Relaxed structures from a DFT study of interstitial H in amorphous In-Ga-Zn oxide (In:Ga:Zn = 1:2:1)

They can include metastable forms and reference structures, such as a clean host or a free molecule. Learned potentials proposed many of the starting structures, and made any amorphous part.

A periodic cell (Ga36HIn18O99Zn18, charge -1), relaxed in HSE06:
172
Lattice="13.0226 0 0 0 13.0226 0 0 0 13.0226" pbc="T T T"
O 10.899 13.008 0.179
Zn 7.125 1.541 0.306
O 1.019 12.293 0.313
O 6.488 9.2 0.449
O 2.141 6.582 0.465
Ga 5.993 7.422 0.554
Zn 9.019 6.883 0.785
O 4.085 11.157 0.78
O 10.873 2.889 0.863
O 7.338 3.601 0.96
O 6.043 13.012 1.046
Ga 10.746 9.206 1.157
Zn 2.229 11.024 1.168
O 1.401 9.317 1.326
In 12.312 12.051 1.431
O 9.923 5.359 1.649
O 11.882 7.719 1.592
O 8.59 1.263 1.656
O 4.556 2.446 1.685
In 5.947 10.844 1.788
In 5.518 4.425 2.047
O 9.271 8.413 2.023
In 9.143 3.231 2.13
In 1.656 5.563 2.176
O 5.66 6.599 2.173
Zn 12.424 2.898 2.287
Ga 11.5 6.076 2.325
O 11.46 10.439 2.268
O 8.032 11.34 2.316
O 12.805 4.802 2.391
O 1.359 2.222 2.582
Zn 5.111 0.675 2.673
O 3.296 4.541 2.724
Zn 0.279 8.561 2.692
Ga 8.245 0.045 2.936
O 12.209 0.777 2.857
Ga 3.104 2.723 2.889
O 1 11.827 3.015
Ga 8.412 9.671 3.072
O 6.652 9.23 3.205
Ga 1 0.648 3.478
O 1.191 7.014 3.522
O 10.768 3.031 3.59
Ga 5.625 7.8 3.619
O 5.144 11.727 3.556
O 4.022 8.688 3.73
O 3.589 1.217 3.834
O 6.791 0.787 3.865
O 8.17 3.909 3.895
O 5.395 3.762 4.012
O 9.642 0.052 4.184
Ga 11.003 1.298 4.207
O 11.137 6.402 4.181
Zn 3.77 10.589 4.309
Zn 10.783 8.378 4.488
O 12.585 9.101 4.516
Ga 0.331 10.81 4.464
O 9.459 9.728 4.576
In 9.761 4.842 4.807
In 2.602 7.755 4.873
In 6.853 2.654 5.009
O 5.938 6.685 5.024
O 1.985 10.164 5.064
Ga 5.963 12.441 5.137
Ga 4.972 5.11 5.191
O 1.255 0.692 5.28
Zn 12.901 5.989 5.254
O 0.646 4.205 5.499
O 3.281 5.644 5.538
In 9.791 11.524 5.549
O 12.164 11.65 5.588
O 7.502 11.659 5.797
In 3.281 0.832 5.884
O 11.71 1.31 5.877
O 4.087 11.865 5.956
O 8.947 6.328 6.098
O 5.606 1.003 6.196
O 1.081 7.229 6.189
Zn 12.269 3.136 6.301
O 10.385 3.671 6.313
Ga 2.24 4.313 6.356
Ga 12.943 0.052 6.576
O 8.025 2.066 6.609
O 3.288 2.811 6.625
O 6.009 4.404 6.578
Zn 7.101 6.144 6.582
O 3.644 8.598 6.628
Zn 12.855 8.701 6.592
O 10.92 8.631 7.026
O 11.803 6.011 7.063
In 2.657 10.626 7.073
Ga 10.242 6.867 7.297
Ga 9.44 2.816 7.55
O 1.521 12.472 7.467
Ga 6.893 0.988 7.61
Zn 7.225 10.928 7.57
O 10.197 11.53 7.598
Zn 4.856 3.275 7.74
Ga 5.022 8.484 7.834
In 2.202 7.323 7.943
O 1.144 9.333 7.889
O 6.478 7.379 7.998
O 2.103 5.122 8.06
O 8.427 9.506 8.128
O 12.503 3.315 8.189
O 5.489 10.226 8.185
Ga 10.227 9.818 8.307
O 12.288 0.361 8.426
O 7.31 12.564 8.585
O 9.51 1.395 8.737
In 12.863 5.259 8.735
O 6.066 2.087 8.794
Ga 10.542 12.914 8.839
O 9.217 6.832 8.922
O 9.151 3.974 8.968
Ga 7.824 8.053 9.017
O 3.866 7.823 9.088
O 2.93 11.105 9.162
Ga 1.348 12.192 9.292
O 0.71 7.053 9.361
O 4.101 3.543 9.59
In 12.828 2.059 9.719
Ga 4.633 10.888 9.717
Ga 2.629 4.575 9.802
Ga 9.655 5.374 10.026
In 0.735 9.007 10.028
O 10.845 9.344 9.966
O 0.229 10.971 10.012
O 11.421 5.772 10.167
O 0.999 3.856 10.314
O 1.235 0.64 10.43
Ga 5.568 2.79 10.398
Zn 7.006 12.805 10.441
In 8.972 2.566 10.54
O 10.355 12.109 10.467
O 5.081 12.407 10.61
O 7.017 3.784 10.844
O 3.117 6.001 10.813
O 7.931 8.576 10.797
O 5.151 9.478 10.828
O 11.066 2.183 10.948
Ga 3.887 7.958 10.912
Zn 11.796 11.039 11.21
Ga 9.728 8.811 11.319
O 2.384 8.888 11.42
O 8.15 0.973 11.639
O 9.229 4.554 11.661
Ga 11.959 6.693 11.688
Ga 6.736 9.697 11.723
O 7.437 11.365 11.743
O 12.942 8.185 11.87
O 5.384 1.902 12.004
O 10.232 7.292 12.213
Ga 1.376 0.704 12.298
Zn 0.747 3.938 12.26
In 9.273 12.132 12.267
Ga 7.117 4.646 12.436
O 4.594 7.242 12.458
Ga 3.522 5.636 12.559
In 4.615 12.763 12.563
Ga 11.398 1.648 12.661
O 0.188 2.042 12.68
O 12.444 5.265 12.707
O 9.809 10.006 12.727
H 12.224 10.66 12.694
O 3.066 1.086 12.767
O 2.615 3.961 12.823
Zn 10.688 4.546 12.904
O 7.387 6.403 12.927
Ga 1.485 8.221 12.903
Ga 3.982 2.731 12.96
O 5.106 4.598 12.968

A periodic cell (Ga36HIn18O99Zn18, charge -1), relaxed in r2SCAN:
172
Lattice="13.0226 0 0 0 13.0226 0 0 0 13.0226" pbc="T T T"
O 10.926 12.926 0.081
Zn 7.022 1.547 0.227
O 0.792 12.157 0.346
Zn 9.167 6.984 0.426
O 6.508 9.185 0.38
O 2.141 6.597 0.542
Ga 6.042 7.396 0.518
O 10.82 2.948 0.793
O 3.981 11.108 0.766
O 7.299 3.61 0.934
Ga 11.045 9.437 1.01
O 5.972 12.985 1.026
Zn 2.133 11.069 1.285
O 9.348 8.69 1.449
O 1.363 9.312 1.418
O 8.536 1.271 1.501
O 9.909 5.481 1.498
In 12.124 11.889 1.637
O 4.519 2.424 1.728
O 11.913 7.828 1.655
In 5.883 10.8 1.726
In 9.123 3.25 2.045
In 5.514 4.397 2.042
O 5.752 6.541 2.128
Zn 12.405 2.877 2.237
In 1.602 5.466 2.175
O 7.996 11.356 2.209
O 12.704 4.806 2.274
Ga 11.451 6.153 2.277
Zn 4.955 0.611 2.632
O 1.343 2.291 2.647
Ga 8.077 0.097 2.784
O 12.197 0.795 2.793
O 3.299 4.56 2.777
Zn 0.386 8.452 2.816
Ga 8.431 9.608 2.757
Ga 3.112 2.74 2.998
O 6.697 9.14 3.059
O 1.051 11.841 3.067
Ga 1.015 0.674 3.493
O 5.057 11.652 3.501
O 10.76 2.998 3.555
O 1.155 6.859 3.633
Ga 5.668 7.729 3.582
O 4.059 8.571 3.717
O 6.636 0.763 3.791
O 8.145 3.875 3.835
H 11.128 10.622 3.815
O 3.492 1.161 3.886
O 5.329 3.716 4.028
O 9.369 0.263 4.133
O 11.456 11.487 4.103
Ga 10.95 1.221 4.151
O 11.095 6.37 4.154
Zn 3.729 10.483 4.249
O 9.439 9.664 4.296
O 12.517 9.094 4.453
Ga 0.33 10.82 4.528
Zn 10.726 8.281 4.67
In 9.793 4.742 4.772
In 6.821 2.6 4.943
In 2.613 7.703 4.934
O 2.011 9.934 4.927
O 5.942 6.626 5.009
Ga 5.793 12.409 5.093
Ga 4.929 5.078 5.211
Zn 12.913 5.989 5.226
O 1.194 0.73 5.321
In 9.448 11.558 5.292
O 0.601 4.167 5.489
O 3.251 5.631 5.611
O 7.339 11.588 5.713
O 11.656 1.034 5.838
O 3.971 11.801 5.92
In 3.203 0.812 6.026
O 8.928 6.208 6.096
O 5.529 0.948 6.194
Zn 12.284 2.911 6.191
O 10.425 3.537 6.275
O 1.002 7.264 6.259
O 0.158 11.205 6.329
Ga 2.179 4.294 6.382
O 7.935 2.093 6.602
O 3.278 2.843 6.644
O 5.977 4.394 6.604
Zn 7.08 6.091 6.587
Zn 12.867 8.855 6.554
Ga 0.047 0.015 6.71
O 3.543 8.578 6.697
O 10.866 8.549 6.78
O 11.776 5.917 7.015
In 2.405 10.662 7.005
Ga 10.229 6.776 7.273
O 10.18 11.558 7.284
Ga 9.342 2.893 7.527
Zn 7.136 10.917 7.523
Ga 6.815 0.987 7.594
O 1.784 12.856 7.682
Zn 4.831 3.303 7.765
Ga 4.942 8.432 7.852
O 8.403 9.491 7.908
O 12.718 3.099 8.04
O 6.44 7.352 7.991
Ga 10.199 9.837 7.989
O 2.004 5.141 8.108
In 2.066 7.317 8.058
O 1.076 9.253 8.055
O 5.49 10.158 8.208
O 12.26 0.237 8.462
O 7.32 12.55 8.526
In 12.831 5.082 8.616
Ga 10.432 12.929 8.602
O 9.491 1.458 8.672
O 5.974 2.033 8.815
O 9.064 4.053 8.945
O 9.251 6.895 8.901
Ga 7.818 8.094 8.916
O 3.802 7.766 9.14
O 2.861 10.977 9.175
Ga 1.475 12.258 9.433
O 4.069 3.573 9.603
O 0.472 6.983 9.635
O 10.943 9.383 9.611
In 12.812 1.978 9.718
Ga 4.588 10.822 9.697
Ga 2.566 4.549 9.853
O 11.415 5.434 10.065
Ga 9.612 5.45 10.08
In 0.767 9.08 10.148
O 10.118 12.112 10.213
O 0.952 3.782 10.323
O 0.349 11.085 10.324
Ga 5.502 2.768 10.423
Zn 6.951 12.786 10.383
In 8.963 2.594 10.509
O 1.251 0.677 10.572
O 5.029 12.364 10.57
O 8.027 8.703 10.668
O 6.975 3.73 10.849
O 5.146 9.436 10.828
Zn 11.586 11.057 10.78
O 11.054 2.121 10.939
O 3.003 5.981 10.879
Ga 3.872 7.928 10.963
Ga 9.891 8.798 11.038
Ga 12.242 6.65 11.261
O 2.384 8.859 11.516
O 8.069 0.986 11.559
O 9.197 4.524 11.677
O 10.273 7.153 11.723
Ga 6.766 9.685 11.658
O 7.423 11.373 11.742
O 5.262 1.848 12.012
O 12.852 8.291 11.957
In 9.251 12.217 12.144
Zn 0.703 3.897 12.271
O 10.402 10.138 12.25
Ga 7.139 4.652 12.406
Ga 1.257 0.626 12.454
O 4.596 7.197 12.479
In 4.528 12.711 12.537
O 12.523 5.365 12.563
Ga 3.489 5.613 12.612
Ga 11.364 1.628 12.68
O 0.145 2.043 12.827
Zn 10.781 4.639 12.817
O 7.424 6.44 12.777
O 2.965 1.002 12.938
O 2.545 3.941 12.905
Ga 3.883 2.677 13.021
O 5.061 4.557 12.958
Ga 1.429 8.214 12.988

A periodic cell (Ga36HIn18O99Zn18, charge -1), relaxed in HSE06:
172
Lattice="13.0226 0 0 0 13.0226 0 0 0 13.0226" pbc="T T T"
O 10.911 12.94 0.079
Zn 7.036 1.543 0.228
O 0.784 12.16 0.338
Zn 9.168 6.983 0.444
O 6.481 9.196 0.38
O 2.157 6.576 0.538
Ga 6.036 7.401 0.525
O 10.82 2.948 0.796
O 3.985 11.125 0.783
O 7.301 3.616 0.947
Ga 11.022 9.44 1.017
O 5.972 12.988 1.018
Zn 2.122 11.05 1.253
O 1.379 9.289 1.399
O 8.53 1.284 1.526
O 9.924 5.481 1.504
O 9.332 8.706 1.458
In 12.116 11.884 1.609
O 4.497 2.42 1.712
O 11.891 7.837 1.663
In 5.877 10.807 1.741
In 5.49 4.395 2.034
In 9.127 3.251 2.05
O 5.718 6.546 2.129
In 1.619 5.502 2.199
O 7.974 11.361 2.241
Zn 12.396 2.9 2.254
O 12.73 4.829 2.264
Ga 11.457 6.155 2.288
Zn 4.975 0.625 2.639
O 1.317 2.243 2.653
Ga 8.084 0.101 2.799
O 12.163 0.764 2.783
O 3.276 4.524 2.765
Zn 0.377 8.461 2.801
Ga 8.415 9.613 2.771
Ga 3.078 2.711 2.969
O 6.682 9.136 3.047
O 1.004 11.815 3.057
Ga 0.948 0.638 3.489
O 5.065 11.661 3.512
O 10.773 2.991 3.553
O 1.172 6.887 3.635
Ga 5.655 7.732 3.581
O 4.053 8.577 3.741
O 6.647 0.775 3.8
O 8.182 3.862 3.847
H 11.117 10.633 3.822
O 3.535 1.194 3.899
O 5.376 3.756 4.015
O 9.364 0.261 4.154
Ga 10.941 1.216 4.151
O 11.093 6.364 4.159
O 11.425 11.484 4.157
O 9.421 9.657 4.305
Zn 3.745 10.484 4.284
O 12.516 9.102 4.437
Ga 0.316 10.82 4.539
Zn 10.732 8.293 4.678
In 9.796 4.75 4.785
In 6.831 2.61 4.931
In 2.605 7.724 4.949
O 5.946 6.64 5.008
O 2.009 9.957 4.957
Ga 5.805 12.417 5.096
Ga 4.939 5.093 5.207
O 1.214 0.652 5.3
Zn 12.914 5.997 5.253
In 9.443 11.547 5.294
O 0.603 4.175 5.504
O 3.251 5.627 5.587
O 7.34 11.584 5.713
O 11.699 1.049 5.814
O 3.975 11.809 5.93
In 3.208 0.813 5.997
O 8.934 6.205 6.107
O 5.529 0.945 6.191
Zn 12.274 2.928 6.212
O 10.404 3.525 6.267
O 0.998 7.29 6.263
O 0.123 11.178 6.342
Ga 2.19 4.297 6.376
O 7.908 2.111 6.608
O 5.961 4.41 6.606
Zn 7.076 6.105 6.589
Zn 12.877 8.899 6.57
O 3.259 2.828 6.65
O 3.55 8.572 6.699
Ga 0.046 13.015 6.703
O 10.867 8.551 6.793
O 11.771 5.914 7.026
In 2.418 10.673 7.016
Ga 10.232 6.781 7.281
O 10.157 11.555 7.287
Ga 9.33 2.884 7.524
Zn 7.13 10.92 7.526
Ga 6.798 0.996 7.594
O 1.769 12.824 7.673
Zn 4.821 3.304 7.761
Ga 4.942 8.433 7.857
O 8.391 9.488 7.925
O 6.439 7.359 8.002
Ga 10.181 9.836 7.99
O 12.677 3.124 8.066
O 2.01 5.147 8.097
In 2.069 7.32 8.05
O 1.111 9.262 8.066
O 5.479 10.16 8.206
O 12.254 0.253 8.443
O 7.298 12.56 8.522
In 12.841 5.097 8.621
Ga 10.435 12.931 8.593
O 9.486 1.452 8.668
O 5.959 2.034 8.817
O 9.061 4.034 8.946
O 9.239 6.881 8.901
Ga 7.818 8.088 8.929
O 3.799 7.763 9.134
O 2.877 10.998 9.179
Ga 1.47 12.248 9.426
O 4.08 3.596 9.602
O 0.5 6.988 9.617
O 10.909 9.378 9.612
In 12.805 1.98 9.711
Ga 4.595 10.816 9.704
Ga 2.571 4.558 9.841
O 11.412 5.492 10.037
Ga 9.615 5.429 10.059
In 0.815 9.069 10.15
O 10.152 12.115 10.204
O 0.964 3.779 10.302
O 0.357 11.059 10.307
Ga 5.509 2.786 10.419
Zn 6.955 12.78 10.385
In 8.972 2.593 10.513
O 1.222 0.666 10.557
O 5.045 12.335 10.604
O 8.025 8.685 10.682
O 5.166 9.422 10.813
Zn 11.593 11.018 10.762
O 11.056 2.121 10.939
O 6.983 3.731 10.866
O 3.018 5.982 10.872
Ga 3.89 7.915 10.953
Ga 9.884 8.792 11.05
Ga 12.232 6.658 11.269
O 2.412 8.853 11.517
O 8.085 0.987 11.554
O 9.213 4.526 11.657
Ga 6.772 9.685 11.663
O 7.467 11.357 11.722
O 10.295 7.175 11.763
O 12.892 8.276 11.938
O 5.26 1.856 11.998
In 9.275 12.221 12.106
Zn 0.718 3.894 12.249
O 10.411 10.132 12.253
Ga 1.25 0.621 12.435
Ga 7.112 4.656 12.424
O 12.523 5.349 12.533
O 4.609 7.186 12.467
In 4.531 12.707 12.548
Ga 3.502 5.604 12.598
Ga 11.367 1.636 12.681
O 0.146 2.039 12.806
Zn 10.778 4.641 12.82
O 7.422 6.436 12.807
O 2.963 0.985 12.9
O 2.572 3.927 12.853
Ga 3.877 2.653 13.001
O 5.078 4.569 12.965
Ga 1.455 8.193 12.976

A periodic cell (Ga36HIn18O99Zn18, charge -1), relaxed in r2SCAN:
172
Lattice="13.0226 0 0 0 13.0226 0 0 0 13.0226" pbc="T T T"
O 2.47 4.081 0.073
O 11 12.977 0.151
Zn 7.093 1.54 0.337
O 2.184 6.711 0.328
O 0.888 12.163 0.26
Ga 5.968 7.388 0.438
O 6.428 9.174 0.403
Zn 9.023 6.894 0.6
O 4.045 11.147 0.79
O 10.888 2.984 0.893
O 7.302 3.648 0.947
Ga 10.891 9.221 1.038
O 6.039 12.962 1.15
O 1.369 9.405 1.343
Zn 2.207 11.122 1.281
O 11.975 7.755 1.528
O 8.617 1.284 1.576
O 4.45 2.457 1.607
O 9.92 5.442 1.6
O 9.251 8.54 1.632
In 12.339 12.206 1.624
In 5.909 10.827 1.835
In 5.453 4.404 1.961
In 1.742 5.527 1.975
O 5.561 6.606 2.045
In 9.13 3.286 2.091
O 11.288 10.591 2.117
O 8.045 11.34 2.231
Ga 11.511 6.141 2.27
Zn 12.455 2.963 2.361
O 12.846 4.879 2.442
Zn 5.039 0.689 2.682
O 1.348 2.33 2.658
Zn 0.436 8.472 2.717
Ga 8.2 0.056 2.847
Ga 3.117 2.786 2.897
O 3.343 4.62 2.85
Ga 8.481 9.644 2.907
O 12.265 0.871 2.957
O 6.702 9.183 3.118
O 1.049 11.909 3.059
O 1.397 6.941 3.463
Ga 5.582 7.801 3.516
Ga 1.13 0.735 3.589
O 10.773 3.08 3.616
O 5.114 11.692 3.62
O 6.775 0.798 3.814
O 3.456 1.175 3.807
O 3.991 8.661 3.787
O 5.384 3.638 3.92
O 8.19 3.962 3.854
O 9.617 0.105 4.087
Ga 10.982 1.337 4.241
O 11.218 6.42 4.16
O 12.607 9.128 4.289
O 9.479 9.689 4.442
Zn 3.806 10.531 4.485
Ga 0.327 10.78 4.488
In 9.818 4.878 4.744
Zn 10.898 8.411 4.716
Zn 0.176 5.937 4.795
O 5.937 6.627 4.866
In 6.922 2.668 4.977
Ga 4.983 5.035 5.052
In 2.672 7.698 5.109
O 1.963 10.195 5.113
Ga 5.959 12.458 5.145
O 1.235 0.782 5.418
In 9.766 11.518 5.386
O 0.698 4.161 5.495
O 12.105 11.709 5.488
O 3.414 5.617 5.748
O 7.521 11.685 5.765
In 3.328 0.876 5.939
O 11.603 1.332 5.952
O 8.953 6.346 6.067
O 4.091 11.924 6.059
O 5.659 1.055 6.159
O 1.1 6.972 6.158
Zn 12.304 3.142 6.266
O 10.467 3.874 6.377
O 6.205 4.381 6.358
Zn 7.084 6.216 6.431
Ga 2.244 4.329 6.453
Ga 12.871 0.037 6.592
O 3.4 2.858 6.645
O 3.765 8.904 6.58
O 8.067 2.137 6.654
O 10.848 8.577 6.818
Zn 12.88 8.036 7.063
In 2.474 10.558 7.135
Ga 10.179 6.823 7.329
O 11.88 6.276 7.415
Ga 9.509 2.92 7.549
O 10.097 11.534 7.469
O 1.387 12.381 7.544
Ga 6.851 1.115 7.627
Zn 7.292 11.047 7.564
Zn 4.984 3.55 7.654
O 6.407 7.422 7.927
Ga 4.985 8.655 7.857
O 0.841 9.385 7.982
O 8.395 9.509 8.014
Ga 10.209 9.789 8.074
O 12.38 3.209 8.183
O 2.013 4.706 8.287
O 5.618 10.319 8.32
O 12.179 0.213 8.46
O 7.353 12.698 8.6
O 9.565 1.495 8.744
O 5.796 2.153 8.744
Ga 10.37 12.891 8.737
In 12.903 5.114 8.785
In 4.29 5.791 8.867
O 9.101 4.046 8.976
O 9.165 6.884 8.961
Ga 7.768 8.106 8.956
O 4.026 7.846 9.248
O 2.882 11.062 9.23
Ga 1.233 12.149 9.37
In 12.612 1.928 9.725
O 10.873 9.293 9.72
Ga 4.644 11.151 9.656
O 0.71 6.797 9.938
Ga 2.422 3.94 9.972
In 0.868 8.987 9.983
Ga 9.623 5.427 10.07
O 11.411 5.634 10.198
H 1.598 6.473 10.245
O 0.329 10.956 10.41
O 10.164 12.086 10.367
O 1.14 0.637 10.452
Ga 5.5 2.539 10.5
In 8.936 2.603 10.539
O 0.715 3.64 10.493
Zn 7.079 12.826 10.479
O 2.974 5.618 10.642
O 5.111 12.639 10.574
O 3.709 2.921 10.732
O 7.947 8.69 10.74
O 6.912 3.678 10.802
Zn 11.579 10.906 10.879
O 10.99 2.197 11.05
Ga 4.03 8.409 11.006
O 5.149 9.858 10.956
Ga 9.803 8.768 11.142
O 2.38 8.945 11.452
Ga 12.111 6.71 11.554
O 8.181 0.993 11.652
O 9.143 4.554 11.684
Ga 6.805 9.778 11.749
O 7.485 11.435 11.85
O 12.854 8.369 11.881
O 10.244 7.235 12.012
O 5.49 1.777 12.199
O 4.663 7.178 12.179
Ga 1.302 0.624 12.318
In 9.319 12.221 12.308
Zn 0.633 3.869 12.438
Ga 7.086 4.61 12.368
Ga 3.477 5.65 12.422
O 10.347 10.092 12.385
In 4.624 12.777 12.609
Ga 11.382 1.68 12.749
O 2.991 1.036 12.802
Ga 3.851 2.739 12.81
Zn 10.687 4.618 12.85
O 12.455 5.356 12.753
O 7.364 6.395 12.791
O 0.175 1.981 12.871
O 5.026 4.591 12.862
Ga 1.407 8.341 12.918

A periodic cell (Ga36HIn18O99Zn18, charge -1), relaxed in HSE06:
172
Lattice="13.0226 0 0 0 13.0226 0 0 0 13.0226" pbc="T T T"
O 2.481 4.07 0.048
O 10.98 12.989 0.157
Zn 7.097 1.538 0.333
O 2.188 6.69 0.334
O 0.875 12.177 0.266
Ga 5.962 7.392 0.448
O 6.41 9.182 0.401
Zn 9.019 6.895 0.624
O 4.046 11.167 0.797
O 10.869 2.975 0.895
O 7.302 3.658 0.954
Ga 10.872 9.222 1.04
O 6.035 12.961 1.141
Zn 2.196 11.107 1.25
O 1.383 9.381 1.325
O 11.956 7.755 1.529
O 8.599 1.299 1.603
O 4.438 2.455 1.588
O 9.925 5.442 1.608
O 9.236 8.555 1.641
In 12.324 12.206 1.614
In 5.902 10.838 1.843
In 5.433 4.399 1.949
In 1.752 5.545 1.996
O 5.544 6.608 2.049
In 9.124 3.285 2.102
O 11.285 10.596 2.095
Ga 11.515 6.139 2.277
O 8.021 11.347 2.268
Zn 12.447 2.97 2.365
O 12.86 4.885 2.412
Zn 5.056 0.697 2.686
O 1.331 2.295 2.667
Zn 0.431 8.471 2.705
O 3.327 4.589 2.83
Ga 8.197 0.063 2.863
Ga 3.094 2.762 2.865
Ga 8.464 9.65 2.92
O 12.241 0.853 2.954
O 6.689 9.179 3.108
O 1.02 11.904 3.058
O 1.399 6.947 3.468
Ga 5.576 7.8 3.518
Ga 1.077 0.715 3.597
O 10.78 3.078 3.612
O 5.12 11.689 3.625
O 6.774 0.806 3.827
O 3.495 1.201 3.808
O 3.99 8.653 3.82
O 5.421 3.677 3.903
O 8.22 3.944 3.874
O 9.607 0.112 4.11
Ga 10.976 1.339 4.243
O 11.22 6.408 4.161
O 12.605 9.144 4.267
O 9.475 9.702 4.444
Zn 3.809 10.534 4.507
Ga 0.323 10.787 4.494
Zn 10.905 8.43 4.722
In 9.83 4.874 4.754
Zn 0.184 5.94 4.809
O 5.941 6.637 4.87
In 6.921 2.675 4.975
Ga 4.995 5.045 5.052
In 2.679 7.693 5.124
O 1.958 10.222 5.128
Ga 5.953 12.464 5.151
O 1.255 0.744 5.414
In 9.745 11.523 5.39
O 0.7 4.166 5.512
O 12.099 11.708 5.493
O 3.412 5.605 5.724
O 7.51 11.684 5.769
In 3.339 0.884 5.907
O 11.642 1.339 5.93
O 8.966 6.333 6.073
O 4.101 11.946 6.055
O 5.667 1.066 6.16
O 1.103 6.992 6.151
Zn 12.303 3.149 6.293
O 10.456 3.854 6.373
O 6.2 4.384 6.355
Zn 7.092 6.223 6.427
Ga 2.253 4.323 6.454
Ga 12.872 0.028 6.592
O 3.394 2.844 6.644
O 3.749 8.908 6.602
O 8.052 2.151 6.657
O 10.845 8.576 6.827
Zn 12.889 8.025 7.095
In 2.456 10.556 7.141
Ga 10.184 6.827 7.332
O 11.88 6.274 7.419
O 10.093 11.536 7.463
Ga 6.848 1.121 7.628
Ga 9.491 2.924 7.553
Zn 4.982 3.529 7.641
Zn 7.281 11.052 7.57
O 1.361 12.355 7.559
O 6.415 7.436 7.922
Ga 4.985 8.657 7.86
O 0.853 9.376 8
O 8.39 9.515 8.024
Ga 10.199 9.794 8.07
O 12.367 3.232 8.208
O 2.01 4.686 8.283
O 5.607 10.32 8.321
O 12.167 0.246 8.442
O 7.338 12.704 8.599
O 9.547 1.495 8.741
Ga 10.373 12.903 8.722
O 5.808 2.159 8.755
In 12.909 5.124 8.791
In 4.321 5.784 8.887
O 9.107 4.042 8.985
O 9.16 6.877 8.955
Ga 7.774 8.106 8.956
O 2.891 11.073 9.224
O 4.062 7.829 9.258
Ga 1.244 12.137 9.382
In 12.611 1.933 9.721
O 10.846 9.294 9.717
Ga 4.645 11.142 9.665
O 0.749 6.803 9.88
Ga 2.425 3.946 9.966
In 0.893 8.972 9.987
Ga 9.634 5.424 10.063
O 11.415 5.679 10.185
H 1.627 6.476 10.189
O 10.201 12.093 10.349
O 0.342 10.933 10.405
O 1.113 0.623 10.454
Ga 5.509 2.565 10.502
In 8.946 2.608 10.542
O 0.726 3.629 10.487
Zn 7.072 12.824 10.482
O 2.989 5.617 10.637
O 5.114 12.61 10.603
O 3.719 2.933 10.717
O 7.943 8.681 10.742
O 6.922 3.69 10.816
Zn 11.588 10.878 10.86
O 10.992 2.185 11.045
Ga 4.048 8.397 11.009
O 5.162 9.843 10.951
Ga 9.791 8.771 11.145
O 2.397 8.928 11.448
O 8.191 0.996 11.642
Ga 12.077 6.712 11.579
O 9.154 4.561 11.673
Ga 6.81 9.78 11.754
O 7.526 11.419 11.826
O 12.882 8.335 11.862
O 10.24 7.253 12.034
O 5.49 1.78 12.187
O 4.66 7.174 12.193
Ga 1.291 0.63 12.316
In 9.343 12.229 12.257
Zn 0.639 3.872 12.427
Ga 7.081 4.617 12.382
Ga 3.478 5.637 12.418
O 10.354 10.087 12.378
In 4.618 12.787 12.618
Ga 11.377 1.683 12.748
O 12.44 5.343 12.737
O 2.987 1.033 12.77
Ga 3.848 2.732 12.791
O 7.36 6.397 12.813
O 0.167 1.983 12.868
O 5.034 4.597 12.864
Zn 10.675 4.611 12.866
Ga 1.423 8.316 12.907
